Relaxed crystal structures

LiAg2F6 (Pc), relaxed in r2SCAN:
{"group": "Pn", "cell": {"a": 4.782, "b": 4.8, "c": 10.147, "beta": 91.99}, "sites": [["Li", "2a", 0, 0.2657, 0], ["Ag", "2a", 0.0138, 0.234, 0.3408], ["Ag", "2a", 0.0097, 0.256, 0.672], ["F", "2a", 0.2051, 0.0493, 0.1773], ["F", "2a", 0.8194, 0.4422, 0.1768], ["F", "2a", 0.2168, 0.0248, 0.4943], ["F", "2a", 0.8166, 0.4342, 0.5016], ["F", "2a", 0.2052, 0.0715, 0.8395], ["F", "2a", 0.818, 0.4691, 0.8541]]}

Li2Ag5F12 (P-1), relaxed in r2SCAN:
{"group": "P-1", "cell": {"a": 3.9, "b": 5.638, "c": 16.43, "alpha": 94.09, "beta": 84.16, "gamma": 45.15}, "sites": [["Ag", "1a", 0, 0, 0], ["Ag", "2i", 0.498, 0.7857, 0.1687], ["Ag", "2i", 1.0024, 0.57, 0.3362], ["Li", "1h", 0.5, 0.5, 0.5], ["Li", "1f", 0.5, 0, 0.5], ["F", "2i", 0.2481, 0.1258, 0.0849], ["F", "2i", 0.2492, 0.6601, 0.0837], ["F", "2i", 0.7486, 0.9121, 0.2534], ["F", "2i", 0.7502, 0.4431, 0.2524], ["F", "2i", 0.1032, 0.7883, 0.4266], ["F", "2i", 0.1054, 0.2961, 0.4271]]}

AgF2 (Immm), relaxed in r2SCAN:
{"group": "Immm", "cell": {"a": 3.346, "b": 4.551, "c": 5.528}, "sites": [["Ag", "2a", 0, 0, 0], ["F", "4j", 0.5, 0, 0.2363]]}

LiAg2F6 (P3), relaxed in r2SCAN:
{"group": "P3", "cell": {"a": 9.243, "c": 4.758}, "sites": [["Ag", "1a", 0, 0, 0], ["Ag", "1b", "1/3", "2/3", 0.5537], ["Ag", "1c", "2/3", "1/3", 0.5426], ["Ag", "3d", 0.0076, 0.3599, 0.0442], ["Li", "3d", -0.0148, 0.6992, 0.506], ["F", "3d", 0.1245, 0.2138, 0.767], ["F", "3d", 0.911, 0.1273, 0.2509], ["F", "3d", 0.1177, 0.5746, 0.7964], ["F", "3d", 0.8821, 0.4857, 0.3224], ["F", "3d", 0.2142, 0.4478, 0.3122], ["F", "3d", 0.8069, 0.2539, 0.7715]]}

LiAg2F6 (Pc), relaxed in HSEsol:
{"group": "Pn", "cell": {"a": 4.783, "b": 4.802, "c": 9.953, "beta": 92.25}, "sites": [["Li", "2a", 0, 0.272, 0], ["Ag", "2a", 0.0178, 0.2287, 0.3402], ["Ag", "2a", 0.016, 0.2545, 0.6725], ["F", "2a", 0.2039, 0.0479, 0.1782], ["F", "2a", 0.8272, 0.4422, 0.1782], ["F", "2a", 0.2181, 0.0124, 0.4884], ["F", "2a", 0.8276, 0.4262, 0.4989], ["F", "2a", 0.2087, 0.0716, 0.8401], ["F", "2a", 0.8218, 0.4849, 0.8564]]}

Ag5(HF2)2F8 (C2/m), relaxed in r2SCAN:
{"group": "C2/m", "cell": {"a": 5.676, "b": 5.614, "c": 15.428, "beta": 91.68}, "sites": [["Ag", "2a", 0, 0, 0], ["Ag", "4i", 0.3271, 0, 0.3477], ["Ag", "4i", 0.3368, 0, 0.8262], ["H", "4f", 0.25, 0.25, 0.5], ["F", "8j", 0.0065, 0.2667, 0.7394], ["F", "8j", 0.1684, 0.2333, 0.9131], ["F", "8j", 0.1754, 0.2523, 0.4308]]}

Ag2BeF6 (P2/c), relaxed in r2SCAN:
{"group": "P2/c", "cell": {"a": 3.982, "b": 3.969, "c": 14.514, "beta": 104.3}, "sites": [["Ag", "4g", 0.2512, 0.1639, 0.0977], ["Be", "2e", 0, 0.7707, 0.25], ["F", "4g", 0.7657, 0.2351, 0.0001], ["F", "4g", 0.7377, 0.0171, 0.184], ["F", "4g", 0.1798, 0.5753, 0.1841]]}

Ag2OF2 (I-4m2), relaxed in r2SCAN:
{"group": "I-4m2", "cell": {"a": 3.342, "c": 12.821}, "sites": [["O", "2a", 0, 0, 0], ["Ag", "4f", 0, 0.5, 0.1039], ["F", "4e", 0, 0, 0.2012]]}

Ag5(HF2)2F8 (C2/m), relaxed in r2SCAN:
{"group": "C2/m", "cell": {"a": 5.74, "b": 5.688, "c": 15.079, "beta": 96.91}, "sites": [["Ag", "2a", 0, 0, 0], ["Ag", "4i", 0.1096, 0, 0.344], ["Ag", "4i", 0.445, 0, 0.8281], ["H", "4f", 0.25, 0.25, 0.5], ["F", "8j", 0.0623, 0.2484, 0.7427], ["F", "8j", 0.1735, 0.2501, 0.0859], ["F", "8j", 0.2064, 0.2475, 0.5715]]}

Ag5(HF2)2F8 (P21/c), relaxed in r2SCAN:
{"group": "P2_1/a", "cell": {"a": 5.759, "b": 5.633, "c": 15.08, "beta": 97.71}, "sites": [["Ag", "2a", 0, 0, 0], ["Ag", "4e", 0.0615, 0.5003, 0.1724], ["Ag", "4e", 0.1237, 0.0004, 0.3445], ["H", "4e", 0.2252, 0.3164, 0.4822], ["F", "4e", 0.153, 0.301, 0.0651], ["F", "4e", 0.169, 0.8006, 0.107], ["F", "4e", 0.9542, 0.1989, 0.2368], ["F", "4e", 0.9703, 0.7028, 0.2787], ["F", "4e", 0.2706, 0.311, 0.4057], ["F", "4e", 0.3225, 0.8085, 0.4516]]}

LiAg2F6 (C2/c), relaxed in r2SCAN:
{"group": "C2/c", "cell": {"a": 5.185, "b": 9.175, "c": 9.599, "beta": 88.52}, "sites": [["Ag", "4a", 0, 0, 0], ["Ag", "4e", 0, 0.6545, 0.25], ["Li", "4e", 0, 0.3213, 0.25], ["F", "8f", 0.6711, -0.0144, 0.132], ["F", "8f", 0.1692, 0.1554, 0.1295], ["F", "8f", 0.1907, 0.8138, 0.1387]]}

LiAg2F6 (C2/c), relaxed in HSEsol:
{"group": "C2/c", "cell": {"a": 5.129, "b": 9.164, "c": 9.597, "beta": 88}, "sites": [["Ag", "4a", 0, 0, 0], ["Ag", "4e", 0, 0.6492, 0.25], ["Li", "4e", 0, 0.3161, 0.25], ["F", "8f", 0.6742, -0.0171, 0.1337], ["F", "8f", 0.1752, 0.1507, 0.1303], ["F", "8f", 0.1936, 0.8048, 0.1413]]}

LiAg2F6 (P321), relaxed in r2SCAN:
{"group": "P321", "cell": {"a": 9.182, "c": 4.648}, "sites": [["Li", "1a", 0, 0, 0], ["Li", "2d", "1/3", "2/3", 0.4734], ["Ag", "3e", 0.3686, 0, 0], ["Ag", "3f", 0.7038, 0, 0.5], ["F", "6g", 0.0967, 0.2103, 0.7564], ["F", "6g", 0.1122, 0.6074, 0.7316], ["F", "6g", 0.1957, 0.4626, 0.2661]]}

LiAg2F6 (C2/c), relaxed in r2SCAN:
{"group": "C2/c", "cell": {"a": 5.066, "b": 9.569, "c": 9.515, "beta": 92.04}, "sites": [["Ag", "4a", 0, 0, 0], ["Ag", "4e", 0, 0.6876, 0.25], ["Li", "4e", 0, 0.3523, 0.25], ["F", "8f", 0.3172, 0.008, 0.1307], ["F", "8f", 0.8262, 0.2005, 0.1402], ["F", "8f", 0.8252, 0.8627, 0.1229]]}

Ag5(HF2)2F8 (P21/c), relaxed in r2SCAN:
{"group": "P2_1/c", "cell": {"a": 16.718, "b": 5.138, "c": 5.63, "beta": 92.69}, "sites": [["Ag", "2a", 0, 0, 0], ["Ag", "4e", 0.1732, 0.0003, 0.5259], ["Ag", "4e", 0.3476, 0.0071, 0.0377], ["H", "4e", 0.4799, 0.671, 0.1988], ["F", "4e", 0.0452, 0.6879, 0.2049], ["F", "4e", 0.1276, 0.1884, 0.2186], ["F", "4e", 0.2183, 0.6876, 0.334], ["F", "4e", 0.299, 0.1893, 0.3294], ["F", "4e", 0.3905, 0.6838, 0.2374], ["F", "4e", 0.4642, 0.1856, 0.331]]}
